Relaxed crystal structures

Co9Pd (Amm2), relaxed in r2SCAN:
{"group": "Amm2", "cell": {"a": 4.048, "b": 12.72, "c": 4.331}, "sites": [["Pd", "2a", 0, 0, 0], ["Co", "4d", 0, 0.2029, -0.0032], ["Co", "4d", 0, 0.3933, -0.0009], ["Co", "2b", 0.5, 0, 0.3638], ["Co", "4e", 0.5, 0.2001, 0.332], ["Co", "4e", 0.5, 0.3931, 0.334]]}
